Relaxed structures: P42/mnm ZnF2(100) on Fm-3m SrTe(100)

3 cells of ZnF2(100) on 2 of SrTe(100), with [010] along [011]; the film is strained by +0.9% and +0.5% in the plane and −1.0% along its normal. The learned potential PET-MAD placed the film on the substrate, for up to three pairs of terminations. DFT then relaxed up to 6 Å on each side of the interface, with the rest of the substrate held and the rest of the film rigid, and the same atoms of each slab alone.

The interface (48 F, 12 Sr, 12 Te and 24 Zn atoms), relaxed in r2SCAN+rVV10:
96
Lattice="4.723 0 0 0 9.446 0 0 0 50.4" pbc="T T F"
Te 0.004 0.004 6.811
Te 0.004 4.727 6.811
Sr 2.368 2.364 6.938
Sr 2.368 7.087 6.938
Sr 0.007 0.005 10.153
Te 2.365 2.365 10.196
Sr 0.007 4.728 10.153
Te 2.365 7.089 10.196
Te 0 0 13.503
Sr 2.361 2.361 13.503
Te 0 4.723 13.503
Sr 2.361 7.085 13.503
Sr 0 0 16.843
Te 2.361 2.361 16.843
Sr 0 4.723 16.843
Te 2.361 7.085 16.843
Te 4.709 9.438 20.077
Sr 2.341 2.368 20.197
Sr 2.341 7.061 20.196
Te 4.703 4.715 20.25
Sr 4.706 9.429 23.308
Te 2.399 2.264 23.57
Te 2.399 7.147 23.57
Sr 4.707 4.705 23.732
F 0.417 9.426 25.59
F 0.41 3.374 25.724
F 0.411 6.031 25.724
Zn 1.502 1.619 26.146
Zn 1.503 7.786 26.145
Zn 1.485 4.702 26.742
F 2.552 9.425 26.981
F 2.569 3.114 27.15
F 2.57 6.289 27.149
F 0.194 1.582 27.753
F 0.194 7.821 27.752
F 0.112 4.701 28.084
Zn 3.919 9.424 28.5
Zn 3.853 3.062 28.705
Zn 3.853 6.341 28.705
F 2.897 1.499 29.489
F 2.795 4.701 29.472
F 2.897 7.903 29.489
F 0.544 9.423 30.033
F 0.522 3.099 30.121
F 0.522 6.301 30.121
Zn 1.49 1.551 30.958
Zn 1.49 4.7 30.958
Zn 1.49 7.848 30.958
F 2.399 3.13 31.89
F 2.399 6.278 31.89
F 2.399 9.427 31.89
F 0.037 1.557 32.343
F 0.037 4.705 32.343
F 0.037 7.854 32.343
Zn 3.852 3.126 33.276
Zn 3.852 6.274 33.276
Zn 3.852 9.423 33.276
F 2.945 1.545 34.209
F 2.945 4.694 34.209
F 2.945 7.843 34.209
F 0.584 3.12 34.659
F 0.584 6.268 34.659
F 0.584 9.417 34.659
Zn 1.49 1.551 35.593
Zn 1.49 4.7 35.593
Zn 1.49 7.848 35.593
F 2.399 3.13 36.525
F 2.399 6.278 36.525
F 2.399 9.427 36.525
F 0.037 1.557 36.979
F 0.037 4.705 36.979
F 0.037 7.854 36.979
Zn 3.852 3.126 37.911
Zn 3.852 6.274 37.911
Zn 3.852 9.423 37.911
F 2.93 1.55 38.829
F 2.93 4.699 38.829
F 2.93 7.847 38.829
F 0.565 3.124 39.315
F 0.565 6.273 39.315
F 0.565 9.422 39.315
Zn 1.492 1.551 40.231
Zn 1.492 4.699 40.231
Zn 1.492 7.848 40.231
F 2.448 3.125 41.127
F 2.448 6.273 41.127
F 2.448 9.422 41.127
F 0.147 1.552 41.699
F 0.147 4.7 41.699
F 0.147 7.849 41.699
Zn 3.809 3.122 42.587
Zn 3.809 6.271 42.587
Zn 3.809 9.419 42.587
F 3.242 1.548 43.56
F 3.242 4.697 43.56
F 3.242 7.845 43.56

The strained slab of P42/mnm ZnF2(100) alone (48 F and 24 Zn atoms), relaxed in r2SCAN+rVV10:
72
Lattice="4.723 0 0 0 9.446 0 0 0 32" pbc="T T F"
F 0.862 3.119 6.887
F 0.862 6.268 6.887
F 0.862 9.416 6.888
Zn 1.421 1.545 7.863
Zn 1.421 4.693 7.862
Zn 1.421 7.842 7.863
F 2.502 3.121 8.732
F 2.501 6.269 8.732
F 2.501 9.417 8.733
F 0.07 1.546 9.319
F 0.07 4.695 9.318
F 0.07 7.844 9.318
Zn 3.832 3.121 10.21
Zn 3.832 6.27 10.21
Zn 3.832 9.418 10.21
F 2.902 1.547 11.12
F 2.901 4.696 11.119
F 2.901 7.844 11.119
F 0.545 3.121 11.608
F 0.546 6.269 11.607
F 0.545 9.418 11.607
Zn 1.467 1.546 12.523
Zn 1.467 4.695 12.523
Zn 1.467 7.844 12.523
F 2.377 3.125 13.455
F 2.377 6.274 13.455
F 2.377 9.422 13.455
F 0.015 1.552 13.908
F 0.015 4.7 13.908
F 0.015 7.849 13.908
Zn 3.829 3.121 14.84
Zn 3.829 6.27 14.84
Zn 3.829 9.418 14.84
F 2.922 1.541 15.773
F 2.922 4.689 15.773
F 2.922 7.838 15.773
F 0.561 3.115 16.224
F 0.561 6.264 16.224
F 0.561 9.412 16.224
Zn 1.467 1.546 17.158
Zn 1.467 4.695 17.158
Zn 1.467 7.844 17.158
F 2.377 3.125 18.09
F 2.377 6.274 18.09
F 2.377 9.422 18.09
F 0.015 1.552 18.543
F 0.015 4.7 18.543
F 0.015 7.849 18.543
Zn 3.829 3.121 19.475
Zn 3.829 6.27 19.475
Zn 3.829 9.418 19.475
F 2.908 1.545 20.394
F 2.908 4.694 20.394
F 2.908 7.843 20.394
F 0.543 3.119 20.88
F 0.543 6.268 20.88
F 0.543 9.417 20.88
Zn 1.47 1.546 21.795
Zn 1.47 4.695 21.795
Zn 1.47 7.843 21.795
F 2.425 3.12 22.691
F 2.425 6.269 22.691
F 2.425 9.417 22.691
F 0.125 1.547 23.264
F 0.125 4.696 23.264
F 0.125 7.844 23.264
Zn 3.787 3.117 24.151
Zn 3.787 6.266 24.151
Zn 3.787 9.415 24.151
F 3.22 1.543 25.124
F 3.22 4.692 25.124
F 3.22 7.841 25.124
